Relaxed structures: Al0.75Ga0.25As0.25Sb0.75/GaSb on GaSb(001)

Each layer is strained to the substrate's lattice, and an alloy is one quasirandom cell.

A superlattice of the two layers (Al16As5Ga32Sb43), relaxed in r2SCAN:
96
Lattice="8.6394 0 0 0 8.6394 0 0 0 36.1792" pbc="T T T"
Ga 4.215 0.004 0.737
Al 4.327 4.31 0.675
Ga 8.633 4.313 0.684
Al 0.106 0.006 0.762
As 2.17 0.01 2.182
Sb 6.46 0.004 2.175
Sb 2.16 4.316 2.186
Sb 6.479 4.311 2.236
Ga 2.168 2.069 3.62
Al 2.171 6.593 3.606
Ga 6.462 2.124 3.734
Al 6.461 6.511 3.742
Sb 0.033 2.117 5.18
Sb 4.277 2.122 5.237
Sb 0.041 6.526 5.185
Sb 4.271 6.52 5.248
Al 0.02 4.321 6.654
Al 4.296 4.318 6.742
Al 0.109 0.001 6.777
Al 4.2 0.003 6.856
Sb 6.516 0.002 8.228
Sb 6.52 4.319 8.243
As 2.111 0.001 8.251
Sb 2.118 4.318 8.252
Al 2.045 2.055 9.673
Al 2.046 6.584 9.676
Al 6.609 2.135 9.782
Al 6.608 6.506 9.783
Sb 4.289 2.113 11.13
Sb 4.289 6.524 11.139
As 0.046 2.123 11.155
As 0.046 6.518 11.16
Al 0.096 0.006 12.547
Ga 0.047 4.315 12.463
Al 4.299 4.313 12.591
Ga 4.22 0.005 12.707
Sb 6.53 4.31 14.023
As 2.116 0.01 14.053
Sb 6.509 0.004 14.056
Sb 2.128 4.317 14.082
Ga 2.13 2.059 15.501
Al 2.131 6.603 15.488
Ga 6.509 2.156 15.565
Al 6.507 6.476 15.573
Sb 4.306 2.143 17.03
Sb 4.297 6.495 17.041
Sb 0.015 2.14 17.091
Sb 0.023 6.499 17.099
Ga 4.323 0.002 18.592
Ga 8.638 0.002 18.632
Ga 0.026 4.318 18.594
Ga 4.295 4.316 18.555
Sb 2.17 0.003 20.13
Sb 6.471 0.003 20.131
Sb 2.17 4.316 20.127
Sb 6.47 4.318 20.08
Ga 6.474 2.171 21.636
Ga 2.167 6.479 21.646
Ga 6.474 6.469 21.632
Ga 2.166 2.16 21.651
Sb 4.323 2.164 23.173
Sb 8.636 2.164 23.161
Sb 4.323 6.475 23.17
Sb 8.637 6.476 23.158
Ga 4.322 -0.001 24.691
Ga 8.637 -0.001 24.684
Ga 0 4.32 24.689
Ga 4.321 4.32 24.695
Sb 2.158 -0.001 26.213
Sb 6.482 -0.001 26.213
Sb 2.159 4.319 26.213
Sb 6.481 4.319 26.214
Ga 2.159 2.162 27.739
Ga 6.48 2.159 27.736
Ga 2.159 6.477 27.739
Ga 6.48 6.479 27.735
Sb 4.322 2.161 29.261
Sb 8.636 2.162 29.262
Sb 4.322 6.477 29.259
Sb 8.636 6.476 29.261
Ga 4.327 4.32 30.789
Ga 8.629 4.32 30.793
Ga 0 8.638 30.777
Ga 4.318 8.638 30.781
Sb 2.16 4.32 32.296
Sb 6.475 4.32 32.342
Sb 2.156 8.636 32.299
Sb 6.482 8.637 32.296
Ga 6.475 2.133 33.844
Ga 2.157 2.161 33.813
Ga 2.158 6.475 33.821
Ga 6.476 6.505 33.851
Sb 4.299 2.133 35.348
Sb 0.013 2.147 35.357
Sb 0.014 6.491 35.367
Sb 4.3 6.501 35.36
